Relaxed structures from a DFT study of an adlayer of NH on Al-terminated Al3Ti(110)

They can include metastable forms and reference structures, such as a clean host or a free molecule. Learned potentials proposed many of the starting structures, and made any amorphous part.

A slab (Al66H9N9Ti18), relaxed in rev-vdW-DF2 with the first 48 atoms held:
102
Lattice="10.842 0 0 -2.7105 12.9145 0 0 0 25" pbc="T T F"
Al 1.355 2.152 6
Al 4.066 2.152 6
Al 6.776 2.152 6
Al 9.487 2.152 6
Al -1.355 6.457 6
Al 1.355 6.457 6
Al 4.066 6.457 6
Al 6.776 6.457 6
Al -1.355 10.762 6
Al 1.355 10.762 6
Al 4.066 10.762 6
Al 6.776 10.762 6
Al 0 0 7.355
Ti 2.711 0 7.355
Al 5.421 0 7.355
Ti 8.132 0 7.355
Ti 0 4.305 7.355
Al 2.71 4.305 7.355
Ti 5.421 4.305 7.355
Al 8.132 4.305 7.355
Al 0 8.61 7.355
Ti 2.711 8.61 7.355
Al 5.421 8.61 7.355
Ti 8.131 8.61 7.355
Al 1.355 2.152 8.71
Al 4.066 2.152 8.71
Al 6.776 2.152 8.71
Al 9.487 2.152 8.71
Al -1.355 6.457 8.71
Al 1.355 6.457 8.71
Al 4.066 6.457 8.71
Al 6.776 6.457 8.71
Al -1.355 10.762 8.71
Al 1.355 10.762 8.71
Al 4.066 10.762 8.71
Al 6.776 10.762 8.71
Ti 0 0 10.066
Al 2.711 0 10.066
Ti 5.421 0 10.066
Al 8.132 0 10.066
Al 0 4.305 10.066
Ti 2.71 4.305 10.066
Al 5.421 4.305 10.066
Ti 8.132 4.305 10.066
Ti 0 8.61 10.066
Al 2.711 8.61 10.066
Ti 5.421 8.61 10.066
Al 8.131 8.61 10.066
Al 9.486 2.145 11.414
Al 1.371 2.151 11.418
Al -1.346 6.454 11.414
Al 1.355 6.465 11.449
Al 6.768 6.451 11.419
Al 4.048 10.757 11.419
Al 6.782 10.755 11.412
Al 4.066 2.16 11.458
Al 6.781 2.163 11.46
Al 4.067 6.469 11.463
Al -1.356 10.772 11.461
Al 1.352 10.768 11.454
Al 5.42 0.009 12.764
Ti 8.149 0.012 12.831
Ti -0.013 4.332 12.831
Al 2.712 4.315 12.767
Al 8.144 4.282 12.789
Al -0.004 8.6 12.784
Al 5.428 8.61 12.768
Ti 8.127 8.628 12.828
Al 8.123 12.894 12.788
Ti 2.719 8.631 13.047
Ti 2.684 0.021 13.052
Ti 5.451 4.315 13.059
Al 1.226 2.244 14.048
Al 6.891 6.554 14.047
Al 4.193 10.854 14.049
Al 6.826 2.042 14.095
Al 4.045 2.156 14.08
Al 9.571 2.222 14.064
Al 1.31 6.383 14.08
Al 4.086 6.441 14.09
Al 9.388 6.52 14.062
Al -1.399 10.655 14.097
Al 1.373 10.768 14.076
Al 6.698 10.836 14.064
N 8.258 1.199 14.833
N -0.115 5.53 14.826
N 8.008 9.816 14.838
N 2.611 1.419 14.9
N 5.469 2.925 14.903
N 5.524 5.705 14.905
N 2.678 7.242 14.901
N 2.808 10.029 14.898
N -0.045 11.549 14.899
H 8.295 0.679 15.708
H -0.139 5.013 15.704
H 7.967 9.292 15.709
H 2.589 1.002 15.831
H 5.47 3.319 15.844
H 5.552 5.287 15.835
H 2.658 7.64 15.841
H 2.824 9.612 15.828
H -0.041 11.947 15.839

A slab (Al66H9N9Ti18), relaxed in rev-vdW-DF2 with the first 48 atoms held:
102
Lattice="10.842 0 0 -2.7105 12.9145 0 0 0 25" pbc="T T F"
Al 1.355 2.152 6
Al 4.066 2.152 6
Al 6.776 2.152 6
Al 9.487 2.152 6
Al -1.355 6.457 6
Al 1.355 6.457 6
Al 4.066 6.457 6
Al 6.776 6.457 6
Al -1.355 10.762 6
Al 1.355 10.762 6
Al 4.066 10.762 6
Al 6.776 10.762 6
Al 0 0 7.355
Ti 2.711 0 7.355
Al 5.421 0 7.355
Ti 8.132 0 7.355
Ti 0 4.305 7.355
Al 2.71 4.305 7.355
Ti 5.421 4.305 7.355
Al 8.132 4.305 7.355
Al 0 8.61 7.355
Ti 2.711 8.61 7.355
Al 5.421 8.61 7.355
Ti 8.131 8.61 7.355
Al 1.355 2.152 8.71
Al 4.066 2.152 8.71
Al 6.776 2.152 8.71
Al 9.487 2.152 8.71
Al -1.355 6.457 8.71
Al 1.355 6.457 8.71
Al 4.066 6.457 8.71
Al 6.776 6.457 8.71
Al -1.355 10.762 8.71
Al 1.355 10.762 8.71
Al 4.066 10.762 8.71
Al 6.776 10.762 8.71
Ti 0 0 10.066
Al 2.711 0 10.066
Ti 5.421 0 10.066
Al 8.132 0 10.066
Al 0 4.305 10.066
Ti 2.71 4.305 10.066
Al 5.421 4.305 10.066
Ti 8.132 4.305 10.066
Ti 0 8.61 10.066
Al 2.711 8.61 10.066
Ti 5.421 8.61 10.066
Al 8.131 8.61 10.066
Al 4.065 2.143 11.407
Al 6.785 2.143 11.409
Al 1.355 2.154 11.444
Al 1.358 6.47 11.421
Al 9.481 6.47 11.418
Al -1.369 10.757 11.429
Al 1.36 10.753 11.425
Al 9.486 2.154 11.453
Al 4.065 6.459 11.457
Al 6.771 6.462 11.454
Al 4.069 10.766 11.468
Al 6.772 10.763 11.459
Al 8.132 4.299 12.746
Al 0.002 0.046 12.784
Ti 2.72 0.039 12.842
Al 5.415 0.013 12.766
Ti 0.004 4.287 12.822
Al 2.71 4.275 12.767
Ti 5.414 4.311 12.822
Al -0.002 8.607 12.763
Al 5.419 8.582 12.789
Ti 8.122 0.035 13.062
Ti 2.679 8.593 13.086
Ti 8.158 8.603 13.081
Al 6.655 2.264 14.045
Al 1.387 2.143 14.105
Al 4.154 2.237 14.063
Al 9.481 2.238 14.1
Al -1.243 6.329 14.053
Al 1.253 6.308 14.055
Al 4.051 6.379 14.096
Al 6.793 6.376 14.093
Al 4.047 10.736 14.086
Al 6.807 10.774 14.072
Al -1.244 10.881 14.061
Al 1.256 10.88 14.058
N 2.806 1.248 14.818
N 8.051 1.447 14.885
N 0.043 3.054 14.904
N 5.422 5.525 14.913
N 2.626 7.203 14.87
N 8.214 7.207 14.868
N 2.609 9.972 14.892
N 8.229 9.981 14.88
N 5.418 11.582 14.914
H 2.83 0.742 15.702
H 8.036 1.039 15.82
H 0.059 3.597 15.765
H 5.423 4.981 15.774
H 2.615 7.592 15.814
H 8.225 7.597 15.812
H 2.583 9.575 15.832
H 8.24 9.59 15.823
H 5.427 11.977 15.856

A slab (Al66H9N9Ti18), relaxed in rev-vdW-DF2 with the first 48 atoms held:
102
Lattice="10.842 0 0 -2.7105 12.9145 0 0 0 25" pbc="T T F"
Al 1.355 2.152 6
Al 4.066 2.152 6
Al 6.776 2.152 6
Al 9.487 2.152 6
Al -1.355 6.457 6
Al 1.355 6.457 6
Al 4.066 6.457 6
Al 6.776 6.457 6
Al -1.355 10.762 6
Al 1.355 10.762 6
Al 4.066 10.762 6
Al 6.776 10.762 6
Al 0 0 7.355
Ti 2.711 0 7.355
Al 5.421 0 7.355
Ti 8.132 0 7.355
Ti 0 4.305 7.355
Al 2.71 4.305 7.355
Ti 5.421 4.305 7.355
Al 8.132 4.305 7.355
Al 0 8.61 7.355
Ti 2.711 8.61 7.355
Al 5.421 8.61 7.355
Ti 8.131 8.61 7.355
Al 1.355 2.152 8.71
Al 4.066 2.152 8.71
Al 6.776 2.152 8.71
Al 9.487 2.152 8.71
Al -1.355 6.457 8.71
Al 1.355 6.457 8.71
Al 4.066 6.457 8.71
Al 6.776 6.457 8.71
Al -1.355 10.762 8.71
Al 1.355 10.762 8.71
Al 4.066 10.762 8.71
Al 6.776 10.762 8.71
Ti 0 0 10.066
Al 2.711 0 10.066
Ti 5.421 0 10.066
Al 8.132 0 10.066
Al 0 4.305 10.066
Ti 2.71 4.305 10.066
Al 5.421 4.305 10.066
Ti 8.132 4.305 10.066
Ti 0 8.61 10.066
Al 2.711 8.61 10.066
Ti 5.421 8.61 10.066
Al 8.131 8.61 10.066
Al 1.353 2.152 11.448
Al 4.062 2.153 11.444
Al 6.775 2.153 11.437
Al 9.485 2.156 11.441
Al 1.339 6.449 11.433
Al 4.064 6.459 11.398
Al 6.786 6.476 11.438
Al 4.06 10.754 11.412
Al 6.79 10.755 11.416
Al 9.484 6.459 11.462
Al -1.352 10.761 11.46
Al 1.356 10.764 11.459
Al 8.133 12.89 12.739
Ti 8.126 0.012 12.84
Al 2.726 4.349 12.774
Ti 5.422 4.299 12.826
Al 8.136 4.328 12.772
Al -0.009 8.593 12.777
Ti 2.724 8.626 12.812
Al 5.4 8.588 12.808
Al 2.716 12.893 12.768
Ti 8.092 8.597 13.038
Ti 0.011 4.349 13.052
Ti 0.013 12.893 13.08
Al 6.641 10.811 14.041
Al 9.49 2.089 14.065
Al 1.382 2.197 14.061
Al 4.093 2.206 14.069
Al 6.793 2.184 14.084
Al 6.596 6.344 14.093
Al -1.355 6.488 14.09
Al 4.07 6.471 14.052
Al 1.536 6.592 14.091
Al 1.387 10.614 14.099
Al -1.382 10.716 14.084
Al 4.154 10.814 14.057
N 8.111 1.184 14.835
N 5.447 3.13 14.848
N 2.836 9.816 14.841
N 2.737 1.339 14.9
N -0.018 2.969 14.909
N 0.112 5.751 14.877
N 8.009 7.192 14.883
N 8.022 10.003 14.912
N 0.033 11.511 14.9
H 8.101 0.696 15.729
H 5.44 3.641 15.729
H 2.892 9.268 15.697
H 0.123 5.311 15.797
H 8 7.634 15.803
H 7.994 9.589 15.843
H 0.042 11.902 15.843
H 2.736 0.973 15.853
H -0.035 3.338 15.861

A slab (Al66H9N9Ti18), relaxed in rev-vdW-DF2 with the first 48 atoms held:
102
Lattice="10.842 0 0 -2.7105 12.9145 0 0 0 25" pbc="T T F"
Al 1.355 2.152 6
Al 4.066 2.152 6
Al 6.776 2.152 6
Al 9.487 2.152 6
Al -1.355 6.457 6
Al 1.355 6.457 6
Al 4.066 6.457 6
Al 6.776 6.457 6
Al -1.355 10.762 6
Al 1.355 10.762 6
Al 4.066 10.762 6
Al 6.776 10.762 6
Al 0 0 7.355
Ti 2.711 0 7.355
Al 5.421 0 7.355
Ti 8.132 0 7.355
Ti 0 4.305 7.355
Al 2.71 4.305 7.355
Ti 5.421 4.305 7.355
Al 8.132 4.305 7.355
Al 0 8.61 7.355
Ti 2.711 8.61 7.355
Al 5.421 8.61 7.355
Ti 8.131 8.61 7.355
Al 1.355 2.152 8.71
Al 4.066 2.152 8.71
Al 6.776 2.152 8.71
Al 9.487 2.152 8.71
Al -1.355 6.457 8.71
Al 1.355 6.457 8.71
Al 4.066 6.457 8.71
Al 6.776 6.457 8.71
Al -1.355 10.762 8.71
Al 1.355 10.762 8.71
Al 4.066 10.762 8.71
Al 6.776 10.762 8.71
Ti 0 0 10.066
Al 2.711 0 10.066
Ti 5.421 0 10.066
Al 8.132 0 10.066
Al 0 4.305 10.066
Ti 2.71 4.305 10.066
Al 5.421 4.305 10.066
Ti 8.132 4.305 10.066
Ti 0 8.61 10.066
Al 2.711 8.61 10.066
Ti 5.421 8.61 10.066
Al 8.131 8.61 10.066
Al 1.358 2.149 11.424
Al 4.06 2.149 11.424
Al 6.781 2.15 11.424
Al 9.485 2.149 11.428
Al -1.346 6.454 11.406
Al 6.765 6.453 11.407
Al -1.357 10.772 11.447
Al 6.778 10.771 11.448
Al 1.356 6.468 11.456
Al 4.064 6.467 11.455
Al 1.357 10.774 11.451
Al 4.062 10.773 11.454
Al -0.001 0.044 12.774
Al 5.422 0.068 12.764
Ti -0.012 4.323 12.823
Al 2.709 4.308 12.764
Ti 5.432 4.321 12.825
Al 8.132 4.306 12.788
Al -0.003 8.561 12.758
Al 5.423 8.56 12.758
Ti 8.132 8.607 12.838
Ti 2.705 0.075 13.076
Ti 8.138 0.064 13.084
Ti 2.709 8.583 13.078
Al 1.259 2.296 14.072
Al 4.157 2.296 14.074
Al 6.695 2.294 14.075
Al 9.569 2.293 14.075
Al 1.317 6.323 14.102
Al 4.104 6.325 14.101
Al 6.88 6.488 14.059
Al 9.383 6.49 14.059
Al -1.366 10.709 14.068
Al 6.788 10.703 14.068
Al 1.349 10.767 14.058
Al 4.072 10.759 14.061
N 2.708 1.48 14.855
N 8.132 1.458 14.861
N -0.124 5.572 14.892
N 5.543 5.57 14.892
N 2.71 7.192 14.877
N 8.134 9.775 14.86
N 2.707 9.949 14.93
N -0.026 11.622 14.884
N 5.446 11.608 14.889
H -0.169 5.026 15.749
H 8.131 1.031 15.787
H 2.705 1.053 15.783
H 5.586 5.027 15.75
H 2.711 7.582 15.821
H 8.135 9.284 15.753
H -0.027 11.973 15.844
H 5.451 11.958 15.85
H 2.705 9.578 15.881

A slab (Al66H12N12Ti18), relaxed in rev-vdW-DF2 with the first 48 atoms held:
108
Lattice="10.842 0 0 -2.7105 12.9145 0 0 0 25" pbc="T T F"
Al 1.355 2.152 6
Al 4.066 2.152 6
Al 6.776 2.152 6
Al 9.487 2.152 6
Al -1.355 6.457 6
Al 1.355 6.457 6
Al 4.066 6.457 6
Al 6.776 6.457 6
Al -1.355 10.762 6
Al 1.355 10.762 6
Al 4.066 10.762 6
Al 6.776 10.762 6
Al 0 0 7.355
Ti 2.711 0 7.355
Al 5.421 0 7.355
Ti 8.132 0 7.355
Ti 0 4.305 7.355
Al 2.71 4.305 7.355
Ti 5.421 4.305 7.355
Al 8.132 4.305 7.355
Al 0 8.61 7.355
Ti 2.711 8.61 7.355
Al 5.421 8.61 7.355
Ti 8.131 8.61 7.355
Al 1.355 2.152 8.71
Al 4.066 2.152 8.71
Al 6.776 2.152 8.71
Al 9.487 2.152 8.71
Al -1.355 6.457 8.71
Al 1.355 6.457 8.71
Al 4.066 6.457 8.71
Al 6.776 6.457 8.71
Al -1.355 10.762 8.71
Al 1.355 10.762 8.71
Al 4.066 10.762 8.71
Al 6.776 10.762 8.71
Ti 0 0 10.066
Al 2.711 0 10.066
Ti 5.421 0 10.066
Al 8.132 0 10.066
Al 0 4.305 10.066
Ti 2.71 4.305 10.066
Al 5.421 4.305 10.066
Ti 8.132 4.305 10.066
Ti 0 8.61 10.066
Al 2.711 8.61 10.066
Ti 5.421 8.61 10.066
Al 8.131 8.61 10.066
Al 9.492 2.131 11.388
Al 1.381 2.153 11.41
Al 1.357 6.405 11.447
Al 6.772 6.461 11.414
Al -1.393 10.831 11.415
Al 1.347 10.777 11.438
Al 4.041 10.766 11.441
Al 6.756 10.78 11.444
Al 4.084 2.157 11.452
Al 6.78 2.152 11.452
Al 4.057 6.445 11.5
Al 9.484 6.446 11.478
Al 10.833 0.008 12.733
Al 8.154 4.229 12.708
Al 2.717 4.358 12.747
Al -0.026 8.76 12.687
Al 5.421 0.031 12.75
Ti 0.009 4.306 12.848
Ti 2.653 8.585 12.83
Al 5.427 8.577 12.757
Ti 5.465 4.344 13.025
Ti 8.137 8.63 12.969
Ti 8.127 0.009 13.052
Ti 2.694 0.07 13.053
Al 1.22 2.228 14.033
Al 9.575 2.219 14.012
Al 7.033 6.363 13.981
Al -1.308 10.728 14.046
Al 6.773 2.138 14.088
Al 3.996 2.277 14.071
Al -0.915 6.614 14.098
N 0.74 7.711 14.144
Al 4.094 10.571 14.053
Al 6.786 10.776 14.059
Al 1.462 10.892 14.076
Al 4.101 6.734 14.427
Al 1.558 6.035 14.632
N 5.564 5.707 14.798
N 8.386 7.272 14.785
N 2.665 9.755 14.827
N 2.614 1.428 14.881
N 8.216 1.391 14.892
N 5.419 2.965 14.942
N -0.048 5.169 14.862
N 8.14 10.01 14.938
N 0.024 11.618 14.891
N 5.366 11.57 14.862
H 0.765 8.299 14.994
H -0.392 4.594 15.625
H 5.594 5.255 15.714
H 8.285 7.683 15.714
H 2.665 9.206 15.691
H 2.621 1.031 15.82
H 8.251 0.975 15.822
N 2.869 6.514 15.779
H 5.335 11.93 15.818
H -0.026 12.001 15.835
H 5.424 3.36 15.883
H 8.136 9.602 15.872
H 3.165 5.927 16.564

A slab (Al66H12N12Ti18), relaxed in rev-vdW-DF2 with the first 48 atoms held:
108
Lattice="10.842 0 0 -2.7105 12.9145 0 0 0 25" pbc="T T F"
Al 1.355 2.152 6
Al 4.066 2.152 6
Al 6.776 2.152 6
Al 9.487 2.152 6
Al -1.355 6.457 6
Al 1.355 6.457 6
Al 4.066 6.457 6
Al 6.776 6.457 6
Al -1.355 10.762 6
Al 1.355 10.762 6
Al 4.066 10.762 6
Al 6.776 10.762 6
Al 0 0 7.355
Ti 2.711 0 7.355
Al 5.421 0 7.355
Ti 8.132 0 7.355
Ti 0 4.305 7.355
Al 2.71 4.305 7.355
Ti 5.421 4.305 7.355
Al 8.132 4.305 7.355
Al 0 8.61 7.355
Ti 2.711 8.61 7.355
Al 5.421 8.61 7.355
Ti 8.131 8.61 7.355
Al 1.355 2.152 8.71
Al 4.066 2.152 8.71
Al 6.776 2.152 8.71
Al 9.487 2.152 8.71
Al -1.355 6.457 8.71
Al 1.355 6.457 8.71
Al 4.066 6.457 8.71
Al 6.776 6.457 8.71
Al -1.355 10.762 8.71
Al 1.355 10.762 8.71
Al 4.066 10.762 8.71
Al 6.776 10.762 8.71
Ti 0 0 10.066
Al 2.711 0 10.066
Ti 5.421 0 10.066
Al 8.132 0 10.066
Al 0 4.305 10.066
Ti 2.71 4.305 10.066
Al 5.421 4.305 10.066
Ti 8.132 4.305 10.066
Ti 0 8.61 10.066
Al 2.711 8.61 10.066
Ti 5.421 8.61 10.066
Al 8.131 8.61 10.066
Al 1.355 2.152 11.429
Al 4.066 2.152 11.431
Al 6.776 2.152 11.428
Al 9.487 2.153 11.431
Al -1.355 6.457 11.428
Al 1.355 6.457 11.431
Al 4.066 6.457 11.429
Al 6.776 6.458 11.431
Al -1.355 10.762 11.431
Al 1.355 10.762 11.429
Al 4.066 10.762 11.431
Al 6.776 10.762 11.429
Al 0 -0.001 12.714
Al 5.421 -0.001 12.713
Al 2.711 4.304 12.713
Al 8.132 4.305 12.713
Al 0 8.609 12.714
Al 5.421 8.609 12.714
Ti 0 4.303 13.039
Ti 5.421 4.303 13.039
Ti 2.71 8.608 13.039
Ti 8.131 8.608 13.039
Ti 0 12.913 13.039
Ti 5.421 12.913 13.039
Al 1.356 2.152 14.038
Al 4.065 2.151 14.04
Al 6.776 2.151 14.037
Al 9.486 2.151 14.04
Al -1.354 6.457 14.037
Al 1.356 6.455 14.039
Al 4.067 6.458 14.038
Al 6.778 6.452 14.041
Al -1.355 10.761 14.04
Al 1.356 10.762 14.037
Al 4.066 10.76 14.04
Al 6.777 10.761 14.038
N 2.71 1.343 14.9
N 8.13 1.342 14.899
N 0 2.958 14.901
N 5.421 2.959 14.899
N 0 5.647 14.899
N 5.42 5.648 14.9
N 2.711 7.264 14.9
N 8.133 7.264 14.899
N 2.71 9.952 14.899
N 8.131 9.952 14.899
N 0 11.569 14.9
N 5.422 11.569 14.9
H 2.708 0.965 15.847
H 8.127 0.966 15.846
H 0.002 3.337 15.848
H 5.425 3.338 15.845
H -0.002 5.27 15.846
H 5.415 5.269 15.847
H 2.713 7.642 15.847
H 8.135 7.641 15.847
H 2.707 9.575 15.847
H 8.128 9.574 15.846
H 0.003 11.947 15.846
H 5.424 11.947 15.847

A slab (Al66H12N12Ti18), relaxed in rev-vdW-DF2 with the first 48 atoms held:
108
Lattice="10.842 0 0 -2.7105 12.9145 0 0 0 25" pbc="T T F"
Al 1.355 2.152 6
Al 4.066 2.152 6
Al 6.776 2.152 6
Al 9.487 2.152 6
Al -1.355 6.457 6
Al 1.355 6.457 6
Al 4.066 6.457 6
Al 6.776 6.457 6
Al -1.355 10.762 6
Al 1.355 10.762 6
Al 4.066 10.762 6
Al 6.776 10.762 6
Al 0 0 7.355
Ti 2.711 0 7.355
Al 5.421 0 7.355
Ti 8.132 0 7.355
Ti 0 4.305 7.355
Al 2.71 4.305 7.355
Ti 5.421 4.305 7.355
Al 8.132 4.305 7.355
Al 0 8.61 7.355
Ti 2.711 8.61 7.355
Al 5.421 8.61 7.355
Ti 8.131 8.61 7.355
Al 1.355 2.152 8.71
Al 4.066 2.152 8.71
Al 6.776 2.152 8.71
Al 9.487 2.152 8.71
Al -1.355 6.457 8.71
Al 1.355 6.457 8.71
Al 4.066 6.457 8.71
Al 6.776 6.457 8.71
Al -1.355 10.762 8.71
Al 1.355 10.762 8.71
Al 4.066 10.762 8.71
Al 6.776 10.762 8.71
Ti 0 0 10.066
Al 2.711 0 10.066
Ti 5.421 0 10.066
Al 8.132 0 10.066
Al 0 4.305 10.066
Ti 2.71 4.305 10.066
Al 5.421 4.305 10.066
Ti 8.132 4.305 10.066
Ti 0 8.61 10.066
Al 2.711 8.61 10.066
Ti 5.421 8.61 10.066
Al 8.131 8.61 10.066
Al 9.497 2.117 11.435
Al 4.067 2.155 11.413
Al 1.333 6.447 11.445
Al 4.03 6.466 11.416
Al 6.747 6.512 11.368
Al -1.341 10.752 11.424
Al 1.365 10.757 11.427
Al 1.357 2.146 11.491
Al 6.777 2.156 11.462
Al 9.479 6.457 11.452
Al 4.079 10.736 11.491
Al 6.782 10.758 11.503
Al 0.016 0.073 12.744
Al 8.079 4.466 12.675
Al 5.401 8.536 12.734
Al 0.001 8.576 12.739
Al 2.738 12.886 12.731
Ti 8.149 0.079 12.779
Ti -0.061 4.283 12.843
Al 2.713 4.276 12.761
Ti 5.411 4.331 12.779
Ti 2.765 0.053 13.042
Ti 8.108 8.632 13.043
Ti 2.71 8.56 13.07
Al 4.312 2.182 14.002
Al 6.674 6.383 14.012
Al 1.321 10.738 14.019
Al -1.395 10.869 14.008
Al 7.169 2.373 14.133
Al 1.398 6.282 14.066
Al 4.18 6.332 14.06
Al -1.277 6.608 14.116
N 8.819 3.487 14.171
Al 4.096 10.938 14.293
Al 6.706 11.024 14.337
Al 1.393 2.434 14.425
Al 9.676 1.819 14.576
N 8.087 0.891 14.756
N 2.871 1.416 14.787
N 5.659 3.121 14.797
N -0.048 5.479 14.832
N 2.698 9.868 14.806
N 8.106 9.923 14.781
N 2.767 7.153 14.877
N 8.044 7.182 14.911
N -0.003 11.586 14.911
H 8.839 4.077 15.017
H 7.875 0.202 15.489
N 5.382 11.024 15.584
H 2.919 0.975 15.708
H 5.566 3.629 15.677
H -0.039 4.907 15.681
H 8.165 9.538 15.726
N 0.144 2.22 15.753
H 2.758 7.536 15.824
H 7.967 7.594 15.843
H 2.665 9.497 15.759
H 0.006 11.94 15.87
H 5.381 10.378 16.378
H 0.385 1.635 16.557

A slab (Al66H12N12Ti18), relaxed in rev-vdW-DF2 with the first 48 atoms held:
108
Lattice="10.842 0 0 -2.7105 12.9145 0 0 0 25" pbc="T T F"
Al 1.355 2.152 6
Al 4.066 2.152 6
Al 6.776 2.152 6
Al 9.487 2.152 6
Al -1.355 6.457 6
Al 1.355 6.457 6
Al 4.066 6.457 6
Al 6.776 6.457 6
Al -1.355 10.762 6
Al 1.355 10.762 6
Al 4.066 10.762 6
Al 6.776 10.762 6
Al 0 0 7.355
Ti 2.711 0 7.355
Al 5.421 0 7.355
Ti 8.132 0 7.355
Ti 0 4.305 7.355
Al 2.71 4.305 7.355
Ti 5.421 4.305 7.355
Al 8.132 4.305 7.355
Al 0 8.61 7.355
Ti 2.711 8.61 7.355
Al 5.421 8.61 7.355
Ti 8.131 8.61 7.355
Al 1.355 2.152 8.71
Al 4.066 2.152 8.71
Al 6.776 2.152 8.71
Al 9.487 2.152 8.71
Al -1.355 6.457 8.71
Al 1.355 6.457 8.71
Al 4.066 6.457 8.71
Al 6.776 6.457 8.71
Al -1.355 10.762 8.71
Al 1.355 10.762 8.71
Al 4.066 10.762 8.71
Al 6.776 10.762 8.71
Ti 0 0 10.066
Al 2.711 0 10.066
Ti 5.421 0 10.066
Al 8.132 0 10.066
Al 0 4.305 10.066
Ti 2.71 4.305 10.066
Al 5.421 4.305 10.066
Ti 8.132 4.305 10.066
Ti 0 8.61 10.066
Al 2.711 8.61 10.066
Ti 5.421 8.61 10.066
Al 8.131 8.61 10.066
Al 4.081 2.139 11.441
Al 9.515 2.139 11.415
Al 6.779 2.158 11.409
Al 1.361 6.417 11.44
Al 6.769 6.461 11.419
Al -1.395 10.81 11.411
Al 1.338 10.763 11.44
Al 4.04 10.758 11.433
Al 6.749 10.76 11.45
Al 1.369 2.146 11.505
Al 4.067 6.448 11.499
Al 9.48 6.452 11.474
Al 5.415 0 12.742
Al 8.185 4.181 12.738
Al -0.05 8.758 12.685
Al 8.11 12.913 12.735
Ti 0.036 4.356 12.766
Al 2.744 4.354 12.761
Ti 2.646 8.589 12.838
Al 5.409 8.6 12.768
Ti 5.399 12.908 12.819
Ti 2.704 0.063 13.028
Ti 5.495 4.293 13.019
Ti 8.104 8.649 13.01
Al 4.034 2.28 14.038
Al 7.028 6.345 13.98
Al -1.346 10.791 14.043
Al 6.861 1.971 14.053
Al 9.4 2.082 14.145
Al -0.947 6.598 14.106
Al 4.12 10.62 14.07
Al 1.464 10.921 14.096
Al 6.784 10.941 14.087
N 0.671 7.743 14.181
Al 1.185 2.364 14.333
Al 4.12 6.663 14.387
Al 1.543 6.077 14.592
N 2.659 1.382 14.801
N -0.033 5.121 14.757
N 5.578 5.635 14.791
N 8.362 7.272 14.8
N 2.684 9.753 14.788
N 5.333 11.719 14.85
N 5.52 2.881 14.883
N 8.092 9.995 14.879
H 0.686 8.333 15.029
N 0.014 11.542 14.96
N -0.222 2.251 15.5
H -0.308 4.414 15.452
H 2.674 9.195 15.646
H 2.719 0.952 15.726
H 5.601 5.198 15.715
N 2.875 6.505 15.732
H 8.269 7.651 15.745
H 5.274 12.204 15.744
H 5.549 3.275 15.825
H 8.092 9.599 15.819
H -0.048 11.927 15.904
H -0.214 1.591 16.284
H 3.131 5.941 16.547

A slab (Al66H15N15Ti18), relaxed in rev-vdW-DF2 with the first 48 atoms held:
114
Lattice="10.842 0 0 -2.7105 12.9145 0 0 0 25" pbc="T T F"
Al 1.355 2.152 6
Al 4.066 2.152 6
Al 6.776 2.152 6
Al 9.487 2.152 6
Al -1.355 6.457 6
Al 1.355 6.457 6
Al 4.066 6.457 6
Al 6.776 6.457 6
Al -1.355 10.762 6
Al 1.355 10.762 6
Al 4.066 10.762 6
Al 6.776 10.762 6
Al 0 0 7.355
Ti 2.711 0 7.355
Al 5.421 0 7.355
Ti 8.132 0 7.355
Ti 0 4.305 7.355
Al 2.71 4.305 7.355
Ti 5.421 4.305 7.355
Al 8.132 4.305 7.355
Al 0 8.61 7.355
Ti 2.711 8.61 7.355
Al 5.421 8.61 7.355
Ti 8.131 8.61 7.355
Al 1.355 2.152 8.71
Al 4.066 2.152 8.71
Al 6.776 2.152 8.71
Al 9.487 2.152 8.71
Al -1.355 6.457 8.71
Al 1.355 6.457 8.71
Al 4.066 6.457 8.71
Al 6.776 6.457 8.71
Al -1.355 10.762 8.71
Al 1.355 10.762 8.71
Al 4.066 10.762 8.71
Al 6.776 10.762 8.71
Ti 0 0 10.066
Al 2.711 0 10.066
Ti 5.421 0 10.066
Al 8.132 0 10.066
Al 0 4.305 10.066
Ti 2.71 4.305 10.066
Al 5.421 4.305 10.066
Ti 8.132 4.305 10.066
Ti 0 8.61 10.066
Al 2.711 8.61 10.066
Ti 5.421 8.61 10.066
Al 8.131 8.61 10.066
Al 4.031 2.2 11.384
Al 6.741 6.505 11.384
Al -1.39 10.81 11.384
Al 9.489 2.096 11.451
Al 1.338 2.166 11.495
Al 6.781 2.159 11.466
Al 1.358 6.401 11.451
Al -1.35 6.464 11.466
Al 4.049 6.471 11.495
Al 4.068 10.706 11.451
Al 1.36 10.769 11.466
Al 6.759 10.776 11.495
Al 5.378 0.132 12.628
Al 8.088 4.437 12.628
Al -0.043 8.741 12.628
Al -0.002 0.049 12.764
Ti 8.088 0.011 12.84
Ti -0.044 4.316 12.84
Al 2.708 4.355 12.764
Ti 2.667 8.621 12.84
Al 5.419 8.659 12.765
Ti 2.713 0.106 12.976
Ti 5.423 4.41 12.976
Ti 8.134 8.715 12.976
Al 4.189 2.253 13.958
Al 6.9 6.558 13.958
Al -1.231 10.862 13.958
Al 7.162 2.318 14.121
Al -0.969 6.623 14.121
Al 1.741 10.927 14.121
N 8.752 3.487 14.155
N 0.621 7.791 14.155
N 3.331 12.096 14.155
Al 1.38 2.423 14.366
Al 4.09 6.726 14.365
Al 6.8 11.03 14.364
Al 9.672 1.844 14.569
Al 1.54 6.148 14.57
Al 4.25 10.453 14.569
N 8.127 0.893 14.815
N 2.824 1.372 14.758
N 5.627 2.95 14.826
N -0.005 5.198 14.816
N 5.535 5.676 14.758
N 8.337 7.255 14.826
N 2.705 9.502 14.816
N 8.245 9.981 14.758
N 0.205 11.56 14.826
H 8.748 4.094 14.99
H 0.617 8.398 14.99
H 3.328 12.703 14.989
H 7.964 0.18 15.535
H -0.169 4.485 15.536
H 2.542 8.79 15.536
H 2.876 0.941 15.682
N 0.147 2.284 15.725
H 5.587 5.246 15.682
N 2.857 6.588 15.725
H 8.297 9.551 15.682
N 5.568 10.893 15.724
H 5.537 3.333 15.771
H 8.248 7.638 15.772
H 0.116 11.943 15.771
H 0.396 1.705 16.531
H 3.108 6.01 16.532
H 5.818 10.315 16.531
